Relaxed structures from a DFT study of these cases:
- H2 adsorbed on a full inhibitor layer of methanesulfonic acid (bound by MeSO3H + OH* → CH3SO3* + H2O; 3.6 per nm²) on amorphous Al2O3 with 7.2 OH per nm²
- the reaction CH3O3S* + H2 → MeSO3H + H* at a full inhibitor layer of methanesulfonic acid (bound by MeSO3H + OH* → CH3SO3* + H2O; 3.6 per nm²) on amorphous Al2O3 with 7.2 OH per nm²

They can include metastable forms and reference structures, such as a clean host or a free molecule. Learned potentials proposed many of the starting structures, and made any amorphous part.

A slab (Al36C4H22O69S4), relaxed in r2SCAN+rVV10 with the first 52 atoms held:
135
Lattice="10.3634 0 0 -0.0736 10.699 0 0 0 30" pbc="T T F"
H 0.559 4.656 6
H 9.607 0.713 6.199
H 5.632 10.403 6.731
O 0.467 5.129 6.829
O 9.748 10.666 6.761
H 9.216 6.821 7.071
O 5.081 10.394 7.52
H 5.85 3.325 7.611
H 1.074 0.032 7.696
O 8.667 6.339 7.703
O 9.895 2.857 7.856
O 7.309 9.059 7.923
O 7.394 1.112 8.008
O 5.21 2.731 8.013
O 2.407 3.369 8.13
Al 9.449 4.684 8.081
Al 1.776 5.05 8.104
O 2.843 6.349 8.106
Al 8.641 10.293 8.097
O 1.708 0.529 8.281
Al 1.059 2.227 8.485
Al 5.694 1.061 8.626
O 7.882 4.029 8.639
O 9.609 8.793 8.656
Al 8.473 2.212 8.85
Al 5.698 9.097 8.78
Al 8.071 7.672 8.858
O 3.776 9.044 9.201
Al 3.864 3.176 9.336
O 0.419 4.942 9.326
O 9.387 0.712 9.424
Al 3.141 7.388 9.432
O 4.031 1.361 9.509
O 6.329 7.542 9.528
Al 2.936 10.63 9.5
O 5.972 10.427 9.972
Al 6.879 4.149 10.114
O 0.801 2.328 10.245
O 5.134 4.168 10.174
Al 10.305 8.272 10.16
O 1.593 7.613 10.329
O 9.011 7.104 10.36
O 7.605 2.534 10.503
O 2.728 4.054 10.619
Al 0.226 0.58 10.739
O 4.096 6.629 10.674
Al 0.954 4.024 10.781
O 1.936 10.629 10.955
O 7.274 5.504 11.122
Al 5.875 6.843 11.183
O 9.971 9.604 11.252
Al 4.009 4.947 11.604
Al 5.902 10.094 11.643
Al 8.887 5.93 11.709
O 10.051 4.551 11.929
Al 8.056 1.845 12.076
Al 2.007 7.26 12.073
O 9.744 1.28 12.214
O 6.4 8.444 12.206
O 6.876 0.603 12.551
O 2.457 5.618 12.554
O 5.206 5.999 12.634
O 4.422 10.531 12.566
O 4.511 3.587 12.728
O 0.338 7.465 12.694
Al 2.569 10.434 12.685
Al 10.113 9.145 12.914
O 2.781 8.534 13.111
O 7.693 3.168 13.155
O 2.341 1.455 13.339
O 8.629 5.984 13.484
O 0.927 10.241 13.54
Al 0.391 1.242 13.743
Al 6.065 3.443 13.715
Al 3.59 2.549 13.794
Al 9.56 4.365 13.823
Al 7.095 8.436 13.917
Al 5.577 0.378 13.954
O 8.844 8.614 13.977
O 0.064 2.882 14.322
Al 2.196 5.271 14.268
O 5.198 2.007 14.427
Al 5.106 6.152 14.356
Al 9.88 7.005 14.45
O 0.525 5.488 14.553
O 6.695 9.998 14.739
Al 2.629 8.088 14.848
O 2.84 3.745 14.869
O 5.998 4.726 14.881
O 3.395 6.492 14.855
O 6.402 7.183 14.903
O 9.482 0.768 15.015
O 4.085 10.439 15.094
O 0.91 7.988 15.276
O 8.597 4.173 15.403
Al 7.483 5.577 15.59
Al 8.064 0.032 15.697
Al 9.177 2.518 15.663
H 2.456 3.507 15.771
O 8.839 6.758 15.935
H 0.675 8.565 16.044
O 7.589 1.675 16.205
O 3.2 8.755 16.431
S 4.003 10.023 16.534
H 6.893 2.139 16.714
H 2.141 0.618 16.785
H 8.963 7.084 16.841
H 0.043 5.245 17.083
O 8.281 9.687 17.093
O 1.968 3.234 17.196
O 5.237 9.881 17.226
C 3.076 0.509 17.329
O 10.019 2.472 17.266
O 6.93 5.415 17.333
O 0.341 9.594 17.334
H 3.644 1.44 17.353
O 4.489 5.265 17.364
O 5.849 3.227 17.614
S 5.71 4.662 17.832
S 0.749 3.218 17.998
S 9.439 9.316 17.995
C 0.185 4.88 18.1
H 2.878 0.158 18.34
O 9.257 7.954 18.438
H 9.607 4.906 18.644
H 0.952 5.453 18.617
H 9.507 0.727 19.008
O 0.901 2.661 19.312
C 9.29 10.406 19.363
C 5.82 4.925 19.575
H 5.782 5.996 19.76
H 8.302 10.265 19.795
H 6.753 4.499 19.938
H 4.967 4.424 20.028
H 10.068 10.143 20.077

A slab (Al36C4H24O69S4), relaxed in r2SCAN+rVV10 with the first 52 atoms held:
137
Lattice="10.3634 0 0 -0.0736 10.699 0 0 0 30" pbc="T T F"
H 0.559 4.656 6
H 9.607 0.713 6.199
H 5.632 10.403 6.731
O 0.467 5.129 6.829
O 9.748 10.666 6.761
H 9.216 6.821 7.071
O 5.081 10.394 7.52
H 5.85 3.325 7.611
H 1.074 0.032 7.696
O 8.667 6.339 7.703
O 9.895 2.857 7.856
O 7.309 9.059 7.923
O 7.394 1.112 8.008
O 5.21 2.731 8.013
O 2.407 3.369 8.13
Al 9.449 4.684 8.081
Al 1.776 5.05 8.104
O 2.843 6.349 8.106
Al 8.641 10.293 8.097
O 1.708 0.529 8.281
Al 1.059 2.227 8.485
Al 5.694 1.061 8.626
O 7.882 4.029 8.639
O 9.609 8.793 8.656
Al 8.473 2.212 8.85
Al 5.698 9.097 8.78
Al 8.071 7.672 8.858
O 3.776 9.044 9.201
Al 3.864 3.176 9.336
O 0.419 4.942 9.326
O 9.387 0.712 9.424
Al 3.141 7.388 9.432
O 4.031 1.361 9.509
O 6.329 7.542 9.528
Al 2.936 10.63 9.5
O 5.972 10.427 9.972
Al 6.879 4.149 10.114
O 0.801 2.328 10.245
O 5.134 4.168 10.174
Al 10.305 8.272 10.16
O 1.593 7.613 10.329
O 9.011 7.104 10.36
O 7.605 2.534 10.503
O 2.728 4.054 10.619
Al 0.226 0.58 10.739
O 4.096 6.629 10.674
Al 0.954 4.024 10.781
O 1.936 10.629 10.955
O 7.274 5.504 11.122
Al 5.875 6.843 11.183
O 9.971 9.604 11.252
Al 4.009 4.947 11.604
Al 5.904 10.094 11.642
Al 8.889 5.929 11.709
O 10.052 4.551 11.928
Al 8.052 1.852 12.08
Al 2.004 7.26 12.075
O 9.74 1.281 12.209
O 6.4 8.444 12.209
O 6.876 0.605 12.552
O 2.469 5.625 12.569
O 5.21 5.998 12.628
O 4.423 10.532 12.56
O 4.507 3.595 12.741
O 0.336 7.463 12.693
Al 2.572 10.433 12.685
Al 10.111 9.141 12.915
O 2.788 8.523 13.121
O 7.682 3.175 13.16
O 2.339 1.456 13.337
O 8.625 5.98 13.482
O 0.932 10.236 13.533
Al 0.39 1.24 13.734
Al 6.059 3.451 13.737
Al 3.587 2.547 13.798
Al 9.548 4.365 13.83
Al 7.093 8.44 13.923
Al 5.579 0.381 13.951
O 8.842 8.613 13.981
O 0.058 2.881 14.311
Al 2.188 5.268 14.277
Al 5.111 6.167 14.337
O 5.195 2.007 14.434
Al 9.869 6.998 14.458
O 0.517 5.485 14.552
O 6.692 10.003 14.744
O 2.83 3.737 14.879
O 5.97 4.739 14.903
O 3.402 6.482 14.899
O 6.389 7.197 14.91
Al 2.624 8.089 14.858
O 9.491 0.755 14.999
O 4.064 10.44 15.065
O 0.905 7.981 15.279
O 8.584 4.158 15.421
Al 7.463 5.557 15.633
Al 8.079 0.02 15.697
Al 9.196 2.504 15.666
H 2.412 3.527 15.773
O 8.825 6.745 15.938
H 0.671 8.569 16.042
O 7.629 1.655 16.229
O 3.174 8.791 16.438
S 3.953 10.078 16.517
H 2.064 0.66 16.683
H 6.929 2.129 16.738
H 8.956 7.083 16.84
O 8.288 9.653 17.077
C 2.993 0.586 17.245
H 3.558 1.52 17.245
O 10.14 2.42 17.208
O 1.916 3.594 17.223
O 5.172 9.978 17.241
O 0.349 9.616 17.308
O 6.886 5.474 17.356
O 5.898 3.221 17.453
H 10.042 5.208 17.475
H 4.122 5.325 17.776
S 0.753 3.224 18.036
S 9.458 9.306 17.979
S 6.239 4.412 18.224
H 2.777 0.281 18.268
C 10.27 4.714 18.418
O 9.313 7.936 18.408
C 4.706 5.155 18.679
H 9.474 0.71 19
H 9.355 4.475 18.959
H 0.571 5.327 19.025
O 1.071 2.499 19.233
H 4.921 6.09 19.192
H 4.185 4.459 19.334
O 7.031 4.194 19.403
H 6.751 7.943 19.428
H 6.197 8.437 19.373
C 9.288 10.384 19.351
H 8.307 10.212 19.789
H 10.078 10.141 20.058

A slab (Al36C4H24O69S4), relaxed in r2SCAN+rVV10 with the first 52 atoms held:
137
Lattice="10.3634 0 0 -0.0736 10.699 0 0 0 30" pbc="T T F"
H 0.559 4.656 6
H 9.607 0.713 6.199
H 5.632 10.403 6.731
O 0.467 5.129 6.829
O 9.748 10.666 6.761
H 9.216 6.821 7.071
O 5.081 10.394 7.52
H 5.85 3.325 7.611
H 1.074 0.032 7.696
O 8.667 6.339 7.703
O 9.895 2.857 7.856
O 7.309 9.059 7.923
O 7.394 1.112 8.008
O 5.21 2.731 8.013
O 2.407 3.369 8.13
Al 9.449 4.684 8.081
Al 1.776 5.05 8.104
O 2.843 6.349 8.106
Al 8.641 10.293 8.097
O 1.708 0.529 8.281
Al 1.059 2.227 8.485
Al 5.694 1.061 8.626
O 7.882 4.029 8.639
O 9.609 8.793 8.656
Al 8.473 2.212 8.85
Al 5.698 9.097 8.78
Al 8.071 7.672 8.858
O 3.776 9.044 9.201
Al 3.864 3.176 9.336
O 0.419 4.942 9.326
O 9.387 0.712 9.424
Al 3.141 7.388 9.432
O 4.031 1.361 9.509
O 6.329 7.542 9.528
Al 2.936 10.63 9.5
O 5.972 10.427 9.972
Al 6.879 4.149 10.114
O 0.801 2.328 10.245
O 5.134 4.168 10.174
Al 10.305 8.272 10.16
O 1.593 7.613 10.329
O 9.011 7.104 10.36
O 7.605 2.534 10.503
O 2.728 4.054 10.619
Al 0.226 0.58 10.739
O 4.096 6.629 10.674
Al 0.954 4.024 10.781
O 1.936 10.629 10.955
O 7.274 5.504 11.122
Al 5.875 6.843 11.183
O 9.971 9.604 11.252
Al 4.009 4.947 11.604
Al 5.901 10.095 11.642
Al 8.887 5.93 11.709
O 10.051 4.551 11.929
Al 8.056 1.844 12.076
Al 2.008 7.259 12.072
O 9.744 1.28 12.213
O 6.4 8.446 12.207
O 6.877 0.603 12.551
O 2.457 5.617 12.554
O 5.206 5.999 12.635
O 4.422 10.533 12.566
O 4.511 3.586 12.728
O 0.338 7.465 12.693
Al 2.569 10.435 12.685
Al 10.113 9.145 12.913
O 2.781 8.536 13.108
O 7.696 3.166 13.156
O 2.342 1.456 13.34
O 8.629 5.982 13.486
O 0.927 10.241 13.541
Al 0.389 1.242 13.742
Al 6.067 3.444 13.712
Al 3.591 2.549 13.796
Al 9.562 4.365 13.823
Al 7.095 8.44 13.918
Al 5.578 0.38 13.954
O 8.843 8.615 13.975
O 0.066 2.881 14.32
Al 2.197 5.271 14.268
O 5.2 2.009 14.43
Al 5.107 6.151 14.358
Al 9.882 7.005 14.447
O 0.525 5.487 14.551
O 6.695 10.002 14.744
Al 2.63 8.09 14.845
O 2.842 3.746 14.871
O 6.007 4.726 14.877
O 3.395 6.495 14.851
O 6.403 7.186 14.9
O 9.474 0.77 15.012
O 4.082 10.443 15.092
O 0.912 7.987 15.271
O 8.6 4.174 15.407
Al 7.488 5.582 15.583
Al 8.061 0.036 15.706
Al 9.181 2.519 15.663
H 2.469 3.517 15.78
O 8.843 6.762 15.931
H 0.676 8.559 16.042
O 7.593 1.681 16.221
O 3.199 8.758 16.429
S 3.994 10.03 16.532
H 6.9 2.144 16.733
H 2.126 0.621 16.769
H 8.966 7.083 16.839
H 0.02 5.24 17.087
O 8.283 9.695 17.105
O 10.054 2.455 17.248
O 1.985 3.273 17.218
O 5.226 9.897 17.231
C 3.059 0.515 17.319
H 3.622 1.447 17.347
O 4.487 5.261 17.291
O 6.927 5.449 17.327
O 0.344 9.575 17.327
O 5.875 3.265 17.689
S 5.702 4.706 17.828
S 0.754 3.223 18
S 9.444 9.305 17.995
C 0.148 4.869 18.103
H 2.854 0.165 18.33
O 9.251 7.942 18.43
H 9.557 4.866 18.625
H 0.889 5.457 18.643
H 9.57 0.704 19.027
O 0.899 2.661 19.313
H 7.817 2.687 19.42
C 9.323 10.385 19.372
C 5.743 5.073 19.555
H 5.645 6.15 19.668
H 8.33 10.272 19.802
H 8.402 2.725 19.881
H 4.899 4.559 20.011
H 6.682 4.721 19.974
H 10.091 10.092 20.084

A slab (Al36C4H22O69S4), relaxed in r2SCAN+rVV10 with the first 52 atoms held:
135
Lattice="10.3634 0 0 -0.0736 10.699 0 0 0 30" pbc="T T F"
H 0.559 4.656 6
H 9.607 0.713 6.199
H 5.632 10.403 6.731
O 0.467 5.129 6.829
O 9.748 10.666 6.761
H 9.216 6.821 7.071
O 5.081 10.394 7.52
H 5.85 3.325 7.611
H 1.074 0.032 7.696
O 8.667 6.339 7.703
O 9.895 2.857 7.856
O 7.309 9.059 7.923
O 7.394 1.112 8.008
O 5.21 2.731 8.013
O 2.407 3.369 8.13
Al 9.449 4.684 8.081
Al 1.776 5.05 8.104
O 2.843 6.349 8.106
Al 8.641 10.293 8.097
O 1.708 0.529 8.281
Al 1.059 2.227 8.485
Al 5.694 1.061 8.626
O 7.882 4.029 8.639
O 9.609 8.793 8.656
Al 8.473 2.212 8.85
Al 5.698 9.097 8.78
Al 8.071 7.672 8.858
O 3.776 9.044 9.201
Al 3.864 3.176 9.336
O 0.419 4.942 9.326
O 9.387 0.712 9.424
Al 3.141 7.388 9.432
O 4.031 1.361 9.509
O 6.329 7.542 9.528
Al 2.936 10.63 9.5
O 5.972 10.427 9.972
Al 6.879 4.149 10.114
O 0.801 2.328 10.245
O 5.134 4.168 10.174
Al 10.305 8.272 10.16
O 1.593 7.613 10.329
O 9.011 7.104 10.36
O 7.605 2.534 10.503
O 2.728 4.054 10.619
Al 0.226 0.58 10.739
O 4.096 6.629 10.674
Al 0.954 4.024 10.781
O 1.936 10.629 10.955
O 7.274 5.504 11.122
Al 5.875 6.843 11.183
O 9.971 9.604 11.252
Al 4.009 4.947 11.604
Al 5.902 10.093 11.642
Al 8.887 5.93 11.709
O 10.052 4.552 11.93
Al 8.055 1.845 12.076
Al 2.007 7.26 12.073
O 9.743 1.28 12.213
O 6.4 8.444 12.206
O 6.876 0.602 12.551
O 2.459 5.619 12.557
O 5.207 5.999 12.634
O 4.422 10.531 12.564
O 4.509 3.589 12.731
O 0.339 7.465 12.694
Al 2.57 10.434 12.685
Al 10.113 9.145 12.913
O 2.782 8.534 13.111
O 7.689 3.166 13.155
O 2.341 1.455 13.339
O 8.63 5.984 13.485
O 0.928 10.241 13.539
Al 0.392 1.242 13.741
Al 6.063 3.443 13.718
Al 3.589 2.549 13.797
Al 9.565 4.368 13.823
Al 7.096 8.437 13.917
Al 5.577 0.379 13.952
O 8.844 8.616 13.977
O 0.066 2.882 14.32
Al 2.198 5.272 14.271
O 5.196 2.006 14.429
Al 5.107 6.153 14.355
Al 9.881 7.006 14.45
O 0.527 5.49 14.553
O 6.695 9.998 14.739
Al 2.629 8.091 14.849
O 2.839 3.745 14.873
O 5.996 4.726 14.884
O 3.397 6.494 14.859
O 6.404 7.183 14.903
O 9.483 0.768 15.013
O 4.084 10.434 15.087
O 0.91 7.989 15.276
O 8.598 4.174 15.4
Al 7.484 5.577 15.589
Al 8.065 0.032 15.695
Al 9.178 2.518 15.66
H 2.455 3.511 15.776
O 8.84 6.759 15.935
H 0.676 8.568 16.043
O 7.59 1.676 16.201
O 3.191 8.763 16.434
S 3.996 10.029 16.53
H 6.894 2.141 16.71
H 2.138 0.633 16.764
H 8.963 7.087 16.84
H 0.018 5.244 17.083
O 8.28 9.689 17.092
O 1.965 3.256 17.207
O 5.229 9.891 17.227
C 3.071 0.525 17.313
H 3.642 1.453 17.334
O 10.023 2.47 17.261
O 6.941 5.408 17.334
O 0.341 9.599 17.331
O 4.501 5.27 17.406
O 5.851 3.222 17.601
S 5.726 4.655 17.843
S 0.741 3.226 18.002
S 9.44 9.319 17.993
C 0.158 4.881 18.101
H 2.865 0.183 18.326
O 9.26 7.957 18.436
H 9.576 4.897 18.639
H 0.915 5.465 18.622
H 9.495 0.73 19.006
O 0.889 2.669 19.316
C 9.29 10.408 19.362
C 5.874 4.887 19.588
H 5.859 5.955 19.792
H 8.307 10.258 19.801
H 6.806 4.439 19.925
H 5.021 4.393 20.05
H 10.077 10.154 20.07

A slab (Al36C4H22O69S4), relaxed in r2SCAN+rVV10 with the first 52 atoms held:
135
Lattice="10.3634 0 0 -0.0736 10.699 0 0 0 30" pbc="T T F"
H 0.559 4.656 6
H 9.607 0.713 6.199
H 5.632 10.403 6.731
O 0.467 5.129 6.829
O 9.748 10.666 6.761
H 9.216 6.821 7.071
O 5.081 10.394 7.52
H 5.85 3.325 7.611
H 1.074 0.032 7.696
O 8.667 6.339 7.703
O 9.895 2.857 7.856
O 7.309 9.059 7.923
O 7.394 1.112 8.008
O 5.21 2.731 8.013
O 2.407 3.369 8.13
Al 9.449 4.684 8.081
Al 1.776 5.05 8.104
O 2.843 6.349 8.106
Al 8.641 10.293 8.097
O 1.708 0.529 8.281
Al 1.059 2.227 8.485
Al 5.694 1.061 8.626
O 7.882 4.029 8.639
O 9.609 8.793 8.656
Al 8.473 2.212 8.85
Al 5.698 9.097 8.78
Al 8.071 7.672 8.858
O 3.776 9.044 9.201
Al 3.864 3.176 9.336
O 0.419 4.942 9.326
O 9.387 0.712 9.424
Al 3.141 7.388 9.432
O 4.031 1.361 9.509
O 6.329 7.542 9.528
Al 2.936 10.63 9.5
O 5.972 10.427 9.972
Al 6.879 4.149 10.114
O 0.801 2.328 10.245
O 5.134 4.168 10.174
Al 10.305 8.272 10.16
O 1.593 7.613 10.329
O 9.011 7.104 10.36
O 7.605 2.534 10.503
O 2.728 4.054 10.619
Al 0.226 0.58 10.739
O 4.096 6.629 10.674
Al 0.954 4.024 10.781
O 1.936 10.629 10.955
O 7.274 5.504 11.122
Al 5.875 6.843 11.183
O 9.971 9.604 11.252
Al 4.009 4.947 11.604
Al 5.905 10.094 11.642
Al 8.889 5.929 11.709
O 10.052 4.551 11.929
Al 8.052 1.851 12.08
Al 2.004 7.26 12.075
O 9.74 1.281 12.21
O 6.399 8.444 12.209
O 6.876 0.606 12.551
O 2.468 5.624 12.569
O 5.21 5.998 12.628
O 4.423 10.53 12.562
O 4.506 3.595 12.741
O 0.336 7.463 12.694
Al 2.572 10.432 12.685
Al 10.111 9.142 12.914
O 2.788 8.522 13.121
O 7.683 3.175 13.159
O 2.34 1.456 13.336
O 8.625 5.98 13.483
O 0.933 10.236 13.533
Al 0.392 1.24 13.733
Al 6.059 3.451 13.735
Al 3.588 2.547 13.799
Al 9.549 4.365 13.829
Al 7.093 8.441 13.923
Al 5.579 0.381 13.952
O 8.843 8.613 13.981
O 0.059 2.882 14.309
Al 2.189 5.267 14.277
Al 5.111 6.167 14.337
O 5.196 2.007 14.433
Al 9.869 6.999 14.459
O 0.518 5.485 14.552
O 6.693 10.004 14.743
O 2.831 3.737 14.879
O 5.971 4.739 14.902
O 3.402 6.481 14.898
O 6.388 7.197 14.911
Al 2.624 8.087 14.858
O 9.495 0.756 15.001
O 4.065 10.443 15.071
O 0.905 7.981 15.281
O 8.585 4.158 15.42
Al 7.465 5.556 15.631
Al 8.08 0.022 15.694
Al 9.198 2.505 15.666
H 2.417 3.528 15.777
O 8.825 6.745 15.939
H 0.671 8.562 16.049
O 7.631 1.657 16.228
O 3.179 8.786 16.437
S 3.958 10.073 16.521
H 2.065 0.647 16.7
H 6.927 2.13 16.732
H 8.948 7.084 16.842
O 8.286 9.655 17.073
O 10.146 2.424 17.206
O 1.931 3.581 17.228
O 5.178 9.968 17.242
C 2.997 0.574 17.258
H 3.558 1.511 17.258
O 0.344 9.596 17.325
O 5.887 3.22 17.444
H 10.068 5.217 17.449
O 6.89 5.467 17.355
H 4.139 5.345 17.821
S 0.758 3.228 18.035
S 9.444 9.302 17.987
S 6.252 4.4 18.222
H 2.788 0.264 18.28
C 10.285 4.728 18.398
O 9.278 7.938 18.425
C 4.735 5.154 18.713
H 9.363 4.5 18.934
H 9.475 0.715 18.992
H 0.586 5.339 19.005
O 1.061 2.511 19.24
H 4.969 6.078 19.236
C 9.273 10.394 19.349
O 7.063 4.16 19.383
H 4.215 4.455 19.366
H 8.285 10.24 19.778
H 10.051 10.146 20.068

A slab (Al36C3H20O66S3), relaxed in r2SCAN+rVV10 with the first 52 atoms held:
128
Lattice="10.3634 0 0 -0.0736 10.699 0 0 0 30" pbc="T T F"
H 0.559 4.656 6
H 9.607 0.713 6.199
H 5.632 10.403 6.731
O 0.467 5.129 6.829
O 9.748 10.666 6.761
H 9.216 6.821 7.071
O 5.081 10.394 7.52
H 5.85 3.325 7.611
H 1.074 0.032 7.696
O 8.667 6.339 7.703
O 9.895 2.857 7.856
O 7.309 9.059 7.923
O 7.394 1.112 8.008
O 5.21 2.731 8.013
O 2.407 3.369 8.13
Al 9.449 4.684 8.081
Al 1.776 5.05 8.104
O 2.843 6.349 8.106
Al 8.641 10.293 8.097
O 1.708 0.529 8.281
Al 1.059 2.227 8.485
Al 5.694 1.061 8.626
O 7.882 4.029 8.639
O 9.609 8.793 8.656
Al 8.473 2.212 8.85
Al 5.698 9.097 8.78
Al 8.071 7.672 8.858
O 3.776 9.044 9.201
Al 3.864 3.176 9.336
O 0.419 4.942 9.326
O 9.387 0.712 9.424
Al 3.141 7.388 9.432
O 4.031 1.361 9.509
O 6.329 7.542 9.528
Al 2.936 10.63 9.5
O 5.972 10.427 9.972
Al 6.879 4.149 10.114
O 0.801 2.328 10.245
O 5.134 4.168 10.174
Al 10.305 8.272 10.16
O 1.593 7.613 10.329
O 9.011 7.104 10.36
O 7.605 2.534 10.503
O 2.728 4.054 10.619
Al 0.226 0.58 10.739
O 4.096 6.629 10.674
Al 0.954 4.024 10.781
O 1.936 10.629 10.955
O 7.274 5.504 11.122
Al 5.875 6.843 11.183
O 9.971 9.604 11.252
Al 4.009 4.947 11.604
Al 5.903 10.088 11.638
Al 8.889 5.927 11.72
O 10.046 4.533 11.933
Al 8.048 1.845 12.074
Al 1.996 7.259 12.07
O 9.739 1.289 12.215
O 6.402 8.445 12.21
O 6.864 0.61 12.547
O 4.418 10.519 12.545
O 2.467 5.633 12.553
O 5.21 6.002 12.635
O 4.509 3.602 12.748
O 0.318 7.446 12.675
Al 2.565 10.414 12.683
Al 10.098 9.122 12.91
O 7.697 3.171 13.149
O 2.772 8.521 13.119
O 2.341 1.42 13.317
O 8.614 5.955 13.498
O 0.911 10.218 13.542
Al 0.366 1.206 13.74
Al 6.07 3.436 13.724
Al 3.565 2.546 13.773
Al 9.553 4.329 13.831
Al 5.557 0.383 13.936
Al 7.085 8.447 13.93
O 8.833 8.597 13.976
Al 2.197 5.286 14.267
O 5.175 2.009 14.431
O 0.183 2.874 14.359
Al 5.126 6.155 14.355
O 0.517 5.475 14.52
Al 9.87 6.978 14.454
O 6.672 10.018 14.743
H 1.58 3.262 14.762
O 2.557 3.634 14.766
O 6.002 4.72 14.887
O 3.409 6.474 14.877
O 6.403 7.191 14.91
Al 2.627 8.077 14.858
O 9.455 0.794 14.998
O 4.032 10.437 15.029
O 0.906 7.961 15.265
O 8.613 4.117 15.399
Al 7.509 5.536 15.594
Al 8.044 0.058 15.699
Al 9.276 2.516 15.835
O 8.845 6.732 15.943
H 0.661 8.516 16.048
O 7.634 1.663 16.326
O 3.15 8.815 16.434
H 1.933 0.642 16.539
S 3.882 10.127 16.487
H 6.935 2.12 16.836
H 9.049 6.927 16.869
O 8.249 9.615 17.022
C 2.851 0.631 17.124
H 3.38 1.586 17.089
H 10.183 2.461 17.156
O 6.936 5.405 17.325
O 0.299 9.523 17.33
O 5.075 10.106 17.259
O 4.497 5.196 17.401
O 5.907 3.213 17.732
S 5.744 4.654 17.878
S 9.378 9.289 17.976
H 2.624 0.356 18.152
O 9.176 7.97 18.511
H 9.427 0.774 18.811
C 9.209 10.487 19.253
C 5.883 5.016 19.601
H 5.806 6.093 19.725
H 8.212 10.387 19.677
H 6.844 4.653 19.956
H 9.97 10.279 20.003
H 5.064 4.51 20.107
